Relaxed structures from a DFT study of these cases:
- an O vacancy near the interface of amorphous Al2O3 on amorphous InGa3Zn2O8
- an O vacancy with added N near the interface of amorphous Al2O3 on amorphous InGa3Zn2O8

They can include metastable forms and reference structures, such as a clean host or a free molecule. Learned potentials proposed many of the starting structures, and made any amorphous part.

A periodic cell (Al52Ga30In10NO157Zn20, net moment 1 μB), relaxed in r2SCAN:
270
Lattice="11 0 0 0 11 0 0 0 25.3497" pbc="T T T"
Ga 8.373 3.974 0.22
O 7.77 9.381 0.258
O 0.285 9.877 0.253
In 2.502 3.892 0.431
Zn 7.475 0.306 0.681
Zn 3.582 0.671 0.674
O 5.562 7.18 0.706
Ga 5.52 5.215 0.967
Ga 3.466 7.335 1.002
Ga 9.503 9.029 0.957
O 8.972 5.544 1.116
O 5.761 3.186 1.2
O 3.666 5.452 1.179
O 1.557 7.731 1.223
In 0.03 6.217 1.309
O 8.962 2.892 1.604
O 0.315 0.967 1.732
O 2.961 2.278 1.677
Zn 10.911 2.858 1.682
O 3.278 10.1 1.725
Zn 1.422 9.687 1.892
O 8.964 10.522 2.136
O 6.246 0.352 2.195
O 0.766 4.449 2.343
O 9.857 7.78 2.41
Ga 6.03 2.1 2.618
O 6.003 5.502 2.797
Zn 8.321 6.407 2.786
O 3.939 7.818 2.789
O 7.246 7.992 3.098
Ga 10.271 0.353 3.15
Zn 8.686 3.673 3.3
Ga 5.62 7.277 3.351
Ga 3.846 9.851 3.444
Ga 2.818 2.006 3.462
In 7.273 10.008 3.47
O 0.382 9.832 3.608
O 7.272 2.446 3.941
O 4.639 2.544 3.865
Zn 4.767 4.575 3.908
O 0.952 6.706 3.872
Ga 10.725 8.074 4.01
O 2.873 0.339 4.134
Ga 1.263 4.799 4.09
O 9.999 1.852 4.259
O 8.711 5.239 4.322
Zn 2.797 7.128 4.32
O 5.409 9.756 4.402
O 1.746 2.933 4.59
O 3.103 5.201 4.685
O 8.658 10.672 4.928
O 2.938 8.906 5.042
Zn 1.604 10.357 5.133
Ga 8.306 1.514 5.209
O 5.148 7.214 5.174
Ga 5.483 2.445 5.564
O 5.9 4.255 5.624
O 10.064 8 5.688
O 0.517 4.687 5.835
Zn 10.712 2.884 5.854
Ga 4.604 8.849 5.98
O 6.646 1.136 6.107
In 7.806 4.98 6.232
Zn 4.795 5.846 6.415
O 8.762 2.851 6.497
In 2.437 3.853 6.543
Zn 10.753 6.307 6.628
O 4.045 2.429 6.739
In 9.127 9.582 6.708
O 0.545 10.298 6.688
O 4.529 10.444 6.998
O 7.092 9.165 7.213
O 0.956 2.443 7.443
Ga 6.306 10.809 7.389
O 9.19 5.722 7.507
O 1.35 7.044 7.476
O 6.31 6.011 7.649
Zn 1.51 0.571 7.772
O 3.638 5.083 7.755
O 4.213 8.046 7.796
Ga 0.852 8.736 7.757
O 8.858 0.256 8.09
Ga 4.444 1.92 8.454
In 8.044 2.218 8.487
O 10.123 8.848 8.485
O 6.128 1.17 8.697
Zn 2.89 6.701 8.716
Ga 3.858 9.785 8.684
In 6.184 7.824 8.776
O 3.151 0.739 8.901
Ga 5.448 4.83 8.944
O 2.018 9.547 8.88
O 7.127 3.997 9.072
Ga 0.371 2.736 9.211
Zn 8.774 5.133 9.279
O 9.655 3.227 9.54
O 5.496 9.709 9.626
O 0.249 0.877 9.721
O 4.506 3.295 9.666
O 1.615 3.957 9.818
Ga 9.589 10.938 9.799
Ga 9.514 7.907 9.931
O 4.86 6.3 9.961
O 7.79 7.312 9.976
Zn 1.908 0.045 10.366
O 10.077 6.232 10.382
Zn 6.303 0.245 10.565
O 8.208 1.014 10.567
O 2.119 6.928 10.624
Ga 3.083 3.347 10.82
O 9.793 9.48 10.996
In 0.757 5.395 11.197
O 3.01 9.803 11.297
O 2.45 1.75 11.501
In 9.159 2.605 11.674
Zn 7.843 6.318 11.738
Ga 4.429 6.375 11.76
Ga 2.199 8.302 11.889
O 5.312 1.036 12.045
O 3.525 4.68 12.036
O 0.001 3.54 12.064
O 8.195 4.465 12.124
O 6.077 6.913 12.403
Zn 3.673 0.172 12.51
O 10.284 1.054 12.803
Ga 1.059 1.55 12.765
Ga 9.855 9.121 12.85
O 3.497 7.487 12.973
O 8.508 7.844 12.968
O 0.635 8.348 12.988
O 0.671 5.662 13.297
Ga 6.183 1.874 13.392
O 1.962 0.053 13.473
Ga 6.743 8.251 13.529
O 8.028 2.12 13.61
O 5.984 3.685 13.66
Al 0.161 4.075 13.841
Zn 4.102 4.136 13.761
Al 7.826 4.101 13.815
O 6.575 10.047 13.762
O 1.376 2.791 14.027
Al 0.722 7.086 14.273
O 9.715 10.033 14.442
Ga 9.449 0.95 14.571
O 9.535 4.038 14.578
O 7.502 5.619 14.776
Al 3.76 7.524 14.81
O 4.209 5.72 14.999
O 5.521 1.371 15.104
O 5.777 7.628 15.081
O 3.403 9.327 15.081
Al 2.031 10.489 15.117
O 2.11 6.843 15.275
O 10.354 7.301 15.327
Al 6.488 10.855 15.299
O 3.314 3.447 15.505
Al 5.883 5.803 15.608
Al 8.791 6.508 15.704
Al 1.51 2.525 15.802
O 0.844 4.315 15.844
Al 2.548 5.155 15.842
O 8.078 0.389 15.901
O 10.565 1.922 15.868
O 2.331 0.966 16.028
Al 9.976 9.012 15.952
O 0.713 9.673 16.023
O 8.289 8.227 16.078
Al 4.821 2.712 16.153
Al 9.852 3.587 16.363
O 5.852 4.14 16.465
O 5.773 9.82 16.508
Al 6.62 8.226 16.726
Al 4.105 9.38 16.728
O 8.154 2.894 16.94
O 9.04 5.206 16.916
O 4.102 7.666 17.005
O 6.726 6.386 17.167
Al 7.37 4.444 17.349
Al 8.038 1.233 17.462
O 2.645 5.319 17.59
O 2.958 10.221 17.645
O 4.387 1.968 17.652
O 1.629 2.595 17.75
Al 1.209 9.65 17.754
Al 2.763 1.05 17.899
Al 2.93 6.993 18.132
O 10.259 9.145 18.079
O 10.408 3.499 18.176
O 1.474 7.984 18.223
O 6.611 0.642 18.316
Al 1.273 4.36 18.334
O 9.444 0.847 18.465
Al 0.007 1.831 18.513
O 6.922 8.555 18.453
O 0.98 0.242 18.561
O 0.205 5.759 18.577
Al 9.547 5.083 18.938
Al 7.327 6.853 18.921
Al 10.83 7.464 18.941
O 7.593 4.8 19.072
O 9.074 6.891 19.073
Al 5.216 1.583 19.203
Al 9.537 10.277 19.324
Al 6.452 10.085 19.36
O 4.796 9.377 19.626
O 3.472 0.97 19.659
O 3.535 6.813 19.761
O 6.049 2.928 20.124
O 1.956 4.266 20.062
O 6.036 6.457 20.078
O 0.552 1.928 20.23
O 8.039 10.116 20.2
Al 1.07 0.181 20.459
Al 6.221 4.716 20.514
O 5.786 0.481 20.612
Al 4.98 7.853 20.611
O 2.184 9.77 20.575
O 9.868 4.713 20.661
O 0.26 7.525 20.665
O 10.526 10.347 20.75
Al 3.863 10.502 20.659
Al 3.016 5.514 20.812
Al 1.374 3.057 21.244
O 4.441 4.61 21.373
Al 6.646 1.832 21.481
Al 0.112 5.855 21.525
Al 1.804 8.176 21.517
O 6.322 8.611 21.583
O 1.871 6.27 21.917
O 3.665 8.213 21.863
Al 7.673 9.606 21.86
O 8.327 2.359 21.976
O 7.255 4.888 22.023
Al 8.949 4.236 22.138
O 1.081 0.433 22.258
O 2.754 2.474 22.254
O 0.482 4.006 22.401
O 3.986 10.952 22.47
Al 10.706 10.194 22.574
Al 4.2 3.414 22.663
O 9.817 6.057 22.734
O 9.163 9.091 22.673
O 7.168 0.118 22.838
O 5.692 2.476 22.842
Al 2.553 0.843 23.036
O 0.91 8.857 23.026
Al 6.621 5.769 23.433
O 5.04 6.37 23.407
Al 8.513 1.369 23.465
Al 9.259 7.507 23.492
Al 4.266 7.898 23.459
Al 5.439 10.806 23.514
O 10.017 0.484 23.866
O 9.312 3.796 23.941
O 7.595 7.139 24.004
Al 0.079 3.985 24.082
O 5.417 9.142 24.122
O 4.095 3.496 24.428
O 2.956 7.989 24.628
O 2.143 0.566 24.691
Al 5.754 2.597 24.766
O 6.688 4.601 24.835
Al 1.161 8.374 24.776
O 5.166 0.861 24.902
O 7.569 1.916 24.868
O 0.956 5.179 25.022
N 10.285 7.763 25.008
O 0.546 2.602 25.08
Al 6.601 8.201 25.057
Al 0.424 0.746 25.213

A periodic cell (Al52Ga30In10NO157Zn20, charge +3, net moment 2 μB), relaxed in r2SCAN:
270
Lattice="11 0 0 0 11 0 0 0 25.3497" pbc="T T T"
Ga 8.463 3.995 0.192
O 7.561 9.318 0.348
O 10.363 9.294 0.32
In 2.527 3.915 0.416
Zn 7.131 0.27 0.717
Zn 3.527 0.684 0.679
O 5.613 7.112 0.696
Ga 3.551 7.283 0.95
O 1.475 7.759 0.935
Ga 5.57 5.198 1.003
O 9.056 5.575 1.107
O 5.747 3.224 1.213
O 3.704 5.41 1.245
O 0.135 0.834 1.415
In 0.064 6.243 1.542
O 9.037 2.912 1.558
Zn 1.236 9.627 1.597
O 3.089 10.068 1.606
O 2.87 2.263 1.678
Zn 10.956 2.833 1.703
Ga 8.513 8.907 1.834
O 5.948 0.375 2.298
O 0.893 4.398 2.277
O 8.605 10.686 2.338
O 9.702 7.694 2.526
Ga 5.965 2.156 2.643
O 3.89 7.829 2.704
O 6.101 5.669 2.836
Zn 8.188 6.188 2.857
Ga 10.177 0.369 3.012
O 7.25 8.269 3.12
Zn 8.782 3.556 3.329
Ga 3.642 9.814 3.335
Ga 5.606 7.492 3.384
O 0.284 9.84 3.42
Ga 2.836 2.031 3.48
O 0.898 6.691 3.638
O 7.318 2.367 3.872
O 4.615 2.637 3.882
In 6.981 10.381 3.882
Zn 4.859 4.687 3.959
Ga 10.72 8.094 4.04
O 2.813 0.332 4.075
O 10.027 1.881 4.138
Ga 1.307 4.739 4.071
Zn 2.769 7.079 4.254
O 5.186 9.563 4.326
O 8.723 5.13 4.366
O 1.726 2.905 4.611
O 3.095 5.196 4.622
O 2.746 8.865 4.959
Zn 1.475 10.408 5.048
O 8.716 10.704 5.014
O 5.02 7.191 5.143
Ga 8.342 1.528 5.228
Ga 5.44 2.428 5.587
O 5.941 4.218 5.635
O 10.121 8.004 5.713
O 0.53 4.713 5.79
O 6.54 0.961 5.865
Zn 10.748 2.878 5.857
Ga 4.37 8.808 5.992
In 7.823 4.936 6.316
Zn 4.816 5.844 6.438
O 8.781 2.8 6.496
In 2.417 3.866 6.596
O 4.02 2.435 6.749
Zn 10.785 6.305 6.679
O 0.522 10.315 6.652
In 9.159 9.595 6.771
O 4.443 10.43 6.943
O 7.102 9.178 7.153
O 1.413 7.054 7.424
Ga 6.224 10.767 7.366
O 0.952 2.454 7.457
O 9.247 5.672 7.528
O 6.33 6.046 7.625
Ga 0.875 8.736 7.718
Zn 1.487 0.556 7.816
O 3.654 5.088 7.753
O 4.182 8.058 7.805
O 8.932 0.258 8.137
Ga 4.459 1.962 8.472
In 8.097 2.197 8.536
O 10.161 8.788 8.466
O 6.162 1.216 8.561
Zn 2.91 6.702 8.73
Ga 3.832 9.826 8.697
In 6.211 7.851 8.753
O 1.987 9.633 8.831
O 3.188 0.77 8.932
O 7.174 4.018 8.966
Ga 5.497 4.854 8.96
Ga 0.403 2.765 9.253
Zn 8.823 5.136 9.321
O 9.675 3.236 9.549
O 5.546 9.789 9.5
O 4.566 3.324 9.686
O 0.288 0.911 9.754
O 1.675 3.988 9.79
Ga 9.634 10.964 9.85
Ga 9.536 7.921 9.945
O 4.9 6.329 9.952
O 7.81 7.326 9.958
Zn 1.951 0.117 10.419
O 10.097 6.249 10.409
Zn 6.327 0.265 10.543
O 8.213 1.032 10.572
O 2.142 6.982 10.593
Ga 3.126 3.382 10.833
O 9.837 9.493 10.998
In 0.818 5.444 11.169
O 3.068 9.822 11.254
O 2.493 1.802 11.548
In 9.175 2.6 11.691
Zn 7.894 6.332 11.751
Ga 4.49 6.394 11.768
Ga 2.247 8.332 11.889
O 5.357 1.038 12.026
O 0.037 3.553 11.965
O 3.554 4.721 12.037
O 8.244 4.471 12.135
O 6.129 6.929 12.402
Zn 3.735 0.162 12.524
O 10.338 1.107 12.833
Ga 1.123 1.584 12.828
Ga 9.903 9.12 12.856
O 3.537 7.504 12.965
O 8.551 7.853 12.961
O 0.689 8.358 12.988
O 0.682 5.665 13.282
Ga 6.215 1.876 13.39
O 2.021 0.074 13.48
Ga 6.79 8.263 13.539
O 8.062 2.132 13.624
O 6.013 3.689 13.643
Al 0.095 4.08 13.682
Al 7.85 4.102 13.828
Zn 4.139 4.157 13.762
O 6.604 10.057 13.765
O 1.316 2.88 14.087
Al 0.765 7.083 14.269
O 9.754 10.046 14.433
Ga 9.484 0.962 14.596
O 9.588 4.056 14.592
O 7.54 5.615 14.787
Al 3.797 7.521 14.81
O 4.256 5.723 15.008
O 5.551 1.374 15.098
O 5.82 7.631 15.085
O 3.426 9.324 15.08
Al 2.058 10.491 15.127
O 2.148 6.813 15.272
O 10.393 7.301 15.316
Al 6.524 10.863 15.304
O 3.336 3.45 15.5
Al 5.925 5.8 15.619
Al 8.839 6.5 15.704
O 8.117 0.384 15.913
O 10.591 1.924 15.912
Al 1.495 2.528 15.853
Al 2.612 5.147 15.88
Al 10.005 9.009 15.932
O 2.339 0.974 16.033
O 0.736 9.673 16.03
Al 4.847 2.713 16.148
O 8.327 8.22 16.072
O 0.899 4.297 16.16
Al 9.913 3.603 16.401
O 5.891 4.133 16.471
O 5.81 9.83 16.52
Al 6.654 8.226 16.714
Al 4.138 9.391 16.721
O 8.203 2.893 16.937
O 9.085 5.213 16.935
O 4.152 7.679 17.01
O 6.77 6.379 17.178
Al 7.42 4.436 17.344
Al 8.094 1.238 17.468
O 4.41 1.955 17.643
O 2.74 5.331 17.626
O 2.981 10.217 17.645
O 1.648 2.542 17.828
Al 1.23 9.637 17.758
Al 2.787 1.041 17.904
Al 2.98 7.006 18.13
O 10.292 9.117 18.103
Al 1.276 4.369 18.209
O 1.509 7.971 18.23
O 6.656 0.654 18.331
O 10.399 3.482 18.273
O 6.984 8.555 18.442
O 9.471 0.833 18.51
O 0.994 0.212 18.605
Al 0.037 1.823 18.573
O 0.219 5.742 18.628
Al 7.375 6.854 18.902
Al 10.865 7.45 18.945
Al 9.574 5.069 19.006
O 7.643 4.758 19.086
O 9.107 6.878 19.146
Al 5.237 1.565 19.18
Al 6.511 10.088 19.308
Al 9.578 10.251 19.337
O 4.875 9.37 19.624
O 3.516 0.95 19.668
O 3.563 6.842 19.777
O 1.963 4.307 20.048
O 6.077 6.434 20.047
O 6.067 2.904 20.124
O 8.067 10.091 20.218
O 0.57 1.895 20.315
Al 1.106 0.142 20.464
Al 6.251 4.699 20.467
O 5.809 0.448 20.634
Al 5.047 7.836 20.566
O 2.244 9.748 20.575
O 0.351 7.472 20.673
Al 3.927 10.484 20.657
O 9.837 4.784 20.823
Al 3.072 5.501 20.783
O 10.577 10.27 20.77
Al 1.442 3.08 21.216
O 4.483 4.595 21.367
Al 1.912 8.148 21.447
Al 6.613 1.809 21.46
Al 0.242 5.832 21.532
O 6.373 8.508 21.646
O 3.748 8.234 21.823
Al 7.696 9.551 21.849
O 8.325 2.188 21.996
Al 8.877 3.922 22.046
O 7.306 4.776 21.984
O 2.012 6.294 21.987
O 2.792 2.441 22.232
O 1.14 0.305 22.287
O 0.638 4.094 22.39
O 4.014 10.934 22.5
Al 4.226 3.398 22.646
Al 10.818 10.086 22.571
O 9.22 9.092 22.692
O 5.712 2.438 22.859
O 7.18 10.983 22.923
Al 2.588 0.832 23.018
O 10.416 6.253 23.11
O 0.975 8.661 23.092
Al 4.416 7.821 23.339
Al 6.791 5.669 23.414
O 5.266 6.354 23.367
Al 8.461 1.187 23.508
Al 9.367 7.558 23.514
Al 5.441 10.761 23.54
O 9.319 3.963 23.838
O 10.088 0.524 23.874
Al 0.043 4.489 23.965
O 7.762 7.064 24.014
O 5.399 9.097 24.125
O 4.119 3.502 24.419
Al 1.409 7.39 24.37
O 3.149 7.592 24.516
O 2.058 0.722 24.678
Al 5.786 2.608 24.764
O 6.76 4.554 24.849
O 7.573 1.867 24.884
O 1.069 5.607 24.945
O 5.191 0.829 24.953
Al 0.385 1.191 24.988
O 0.569 3.018 25.04
Al 6.578 8.083 24.954
N 10.251 8.188 25.124

A periodic cell (Al52Ga30In10NO157Zn20, charge +4, net moment 1 μB), relaxed in r2SCAN:
270
Lattice="11 0 0 0 11 0 0 0 25.3497" pbc="T T T"
Ga 8.46 3.99 0.191
O 10.346 9.28 0.311
In 2.528 3.916 0.42
O 7.559 9.325 0.352
Zn 7.141 0.281 0.727
Zn 3.529 0.686 0.686
O 5.599 7.105 0.666
Ga 5.567 5.198 1.006
Ga 3.552 7.284 0.966
O 1.476 7.779 0.964
O 9.048 5.575 1.103
O 5.746 3.23 1.214
O 3.699 5.41 1.255
O 0.142 0.826 1.423
O 9.047 2.907 1.552
In 0.058 6.242 1.551
Zn 1.238 9.654 1.62
O 3.099 10.066 1.611
O 2.865 2.263 1.681
Zn 10.965 2.833 1.709
Ga 8.518 8.913 1.834
O 5.948 0.379 2.301
O 0.894 4.402 2.284
O 8.606 10.693 2.336
O 9.704 7.697 2.526
Ga 5.964 2.16 2.645
O 3.899 7.828 2.718
O 6.097 5.681 2.835
Zn 8.178 6.193 2.844
Ga 10.174 0.372 3.024
O 7.254 8.272 3.118
Zn 8.787 3.555 3.319
Ga 3.65 9.818 3.341
Ga 5.612 7.503 3.409
O 0.281 9.842 3.435
Ga 2.833 2.033 3.484
O 0.896 6.691 3.648
O 7.318 2.376 3.872
O 4.611 2.641 3.881
Zn 4.85 4.689 3.948
In 6.983 10.387 3.882
Ga 10.716 8.093 4.045
O 2.815 0.334 4.08
O 10.026 1.889 4.144
Ga 1.308 4.746 4.079
O 8.733 5.136 4.349
Zn 2.763 7.087 4.257
O 5.194 9.557 4.329
O 1.726 2.913 4.616
O 3.098 5.207 4.639
O 2.754 8.866 4.97
O 8.72 10.712 5.011
Zn 1.48 10.406 5.054
Ga 8.337 1.535 5.231
O 5.045 7.195 5.169
Ga 5.436 2.427 5.585
O 5.936 4.22 5.628
O 10.121 7.999 5.722
O 0.527 4.716 5.801
O 6.539 0.961 5.864
Zn 10.753 2.873 5.851
Ga 4.378 8.81 6.001
In 7.826 4.935 6.276
Zn 4.811 5.831 6.434
O 8.771 2.816 6.497
In 2.415 3.868 6.604
Zn 10.779 6.306 6.686
O 0.52 10.315 6.655
O 4.019 2.442 6.75
In 9.159 9.601 6.767
O 4.45 10.431 6.95
O 7.105 9.174 7.156
O 1.402 7.052 7.437
Ga 6.232 10.768 7.374
O 0.949 2.453 7.456
O 9.226 5.679 7.521
O 6.329 6.02 7.629
Ga 0.87 8.74 7.722
Zn 1.489 0.556 7.814
O 3.657 5.092 7.762
O 4.187 8.056 7.814
O 8.923 0.267 8.126
Ga 4.457 1.958 8.47
In 8.095 2.209 8.534
O 10.155 8.803 8.472
O 6.165 1.228 8.559
Zn 2.91 6.713 8.734
Ga 3.835 9.828 8.704
In 6.214 7.848 8.752
O 1.99 9.629 8.832
O 3.186 0.768 8.933
O 7.17 4.037 9.022
Ga 5.476 4.853 8.972
Ga 0.398 2.764 9.25
Zn 8.816 5.152 9.323
O 9.672 3.245 9.546
O 5.556 9.793 9.497
O 4.561 3.319 9.688
O 0.282 0.91 9.751
O 1.672 3.984 9.792
Ga 9.631 10.959 9.835
Ga 9.534 7.923 9.947
O 4.9 6.336 9.955
O 7.812 7.304 9.955
Zn 1.945 0.115 10.416
O 10.111 6.249 10.386
Zn 6.329 0.268 10.542
O 8.214 1.034 10.564
O 2.157 6.98 10.602
Ga 3.122 3.376 10.835
O 9.825 9.494 10.998
In 0.823 5.446 11.166
O 3.072 9.823 11.248
O 2.486 1.798 11.548
In 9.175 2.587 11.687
Zn 7.875 6.338 11.76
Ga 4.472 6.398 11.766
Ga 2.247 8.338 11.89
O 5.356 1.043 12.021
O 0.018 3.563 11.964
O 3.552 4.718 12.036
O 8.241 4.478 12.136
O 6.117 6.933 12.403
Zn 3.737 0.163 12.517
O 10.339 1.104 12.834
Ga 1.123 1.574 12.831
Ga 9.9 9.119 12.852
O 3.533 7.507 12.97
O 8.544 7.852 12.958
O 0.686 8.357 12.985
O 0.689 5.664 13.28
Ga 6.217 1.875 13.384
O 2.022 0.067 13.475
Ga 6.784 8.27 13.539
O 8.065 2.136 13.619
O 6.022 3.694 13.628
Al 0.097 4.081 13.681
Al 7.856 4.097 13.838
Zn 4.143 4.155 13.759
O 6.605 10.064 13.762
O 1.315 2.877 14.083
Al 0.769 7.082 14.266
O 9.755 10.043 14.43
Ga 9.487 0.959 14.596
O 9.591 4.058 14.591
O 7.544 5.611 14.79
Al 3.796 7.518 14.813
O 4.257 5.72 15.005
O 5.556 1.38 15.094
O 5.824 7.63 15.083
O 3.426 9.323 15.076
Al 2.057 10.484 15.12
O 2.147 6.81 15.275
O 10.396 7.299 15.313
Al 6.527 10.867 15.303
O 3.336 3.445 15.496
Al 5.926 5.8 15.617
Al 8.843 6.498 15.703
O 8.12 0.387 15.91
O 10.596 1.922 15.908
Al 1.496 2.519 15.85
Al 2.613 5.142 15.874
Al 10.006 9.007 15.926
O 2.345 0.964 16.031
O 0.738 9.669 16.03
Al 4.847 2.711 16.148
O 8.332 8.218 16.074
O 0.898 4.292 16.162
Al 9.92 3.602 16.399
O 5.894 4.13 16.463
O 5.814 9.831 16.518
Al 6.658 8.226 16.711
Al 4.142 9.393 16.71
O 8.21 2.895 16.935
O 9.096 5.214 16.939
O 4.152 7.68 17
O 6.771 6.376 17.178
Al 7.422 4.436 17.339
Al 8.097 1.239 17.466
O 4.413 1.953 17.644
O 2.738 5.326 17.621
O 2.991 10.211 17.652
O 1.65 2.531 17.822
Al 1.233 9.634 17.757
Al 2.793 1.038 17.907
Al 2.98 7.003 18.115
O 10.292 9.115 18.104
Al 1.283 4.353 18.206
O 1.507 7.966 18.229
O 6.659 0.651 18.33
O 10.408 3.481 18.271
O 6.983 8.552 18.443
O 9.474 0.832 18.509
O 0.997 0.204 18.607
Al 0.04 1.818 18.574
O 0.23 5.738 18.652
Al 7.373 6.848 18.9
Al 10.857 7.458 18.932
Al 9.569 5.056 19.007
O 7.643 4.756 19.082
O 9.111 6.872 19.139
Al 5.242 1.564 19.18
Al 6.516 10.088 19.306
Al 9.584 10.252 19.337
O 4.881 9.362 19.639
O 3.521 0.946 19.668
O 3.578 6.831 19.756
O 1.967 4.282 20.03
O 6.074 2.898 20.123
O 6.086 6.43 20.056
O 8.071 10.089 20.218
O 0.568 1.887 20.317
Al 1.108 0.135 20.467
Al 6.254 4.691 20.469
O 5.811 0.441 20.634
Al 5.028 7.812 20.56
O 2.248 9.741 20.578
Al 3.074 5.483 20.749
O 0.331 7.478 20.668
Al 3.929 10.488 20.665
O 9.835 4.77 20.815
O 10.579 10.259 20.773
Al 1.44 3.072 21.219
O 4.48 4.584 21.352
Al 6.615 1.805 21.462
Al 0.228 5.819 21.528
Al 1.909 8.148 21.456
O 6.376 8.527 21.616
O 3.746 8.221 21.824
O 2 6.289 21.925
Al 7.708 9.57 21.855
O 8.327 2.183 21.996
Al 8.877 3.917 22.049
O 7.308 4.772 21.984
O 2.789 2.437 22.234
O 1.143 0.299 22.289
O 0.641 4.097 22.389
O 4.014 10.931 22.503
Al 4.224 3.396 22.643
Al 10.817 10.091 22.58
O 9.22 9.094 22.697
O 5.709 2.434 22.858
O 7.181 10.988 22.926
Al 2.588 0.831 23.024
O 10.386 6.238 23.086
O 0.974 8.653 23.095
O 5.268 6.361 23.31
Al 6.79 5.667 23.411
Al 4.399 7.817 23.35
Al 8.464 1.195 23.515
Al 9.361 7.552 23.508
Al 5.441 10.77 23.546
O 9.322 3.949 23.84
O 10.091 0.527 23.878
Al 0.04 4.497 23.965
O 7.751 7.073 24.004
O 5.407 9.093 24.102
O 4.119 3.513 24.416
Al 1.392 7.428 24.425
O 3.14 7.585 24.528
O 2.058 0.719 24.682
Al 5.783 2.612 24.764
O 6.756 4.558 24.846
O 7.57 1.874 24.887
O 1.046 5.635 24.946
O 5.188 0.834 24.957
Al 0.389 1.195 24.995
O 0.578 3.026 25.043
Al 6.58 8.092 24.956
N 10.263 8.172 25.116
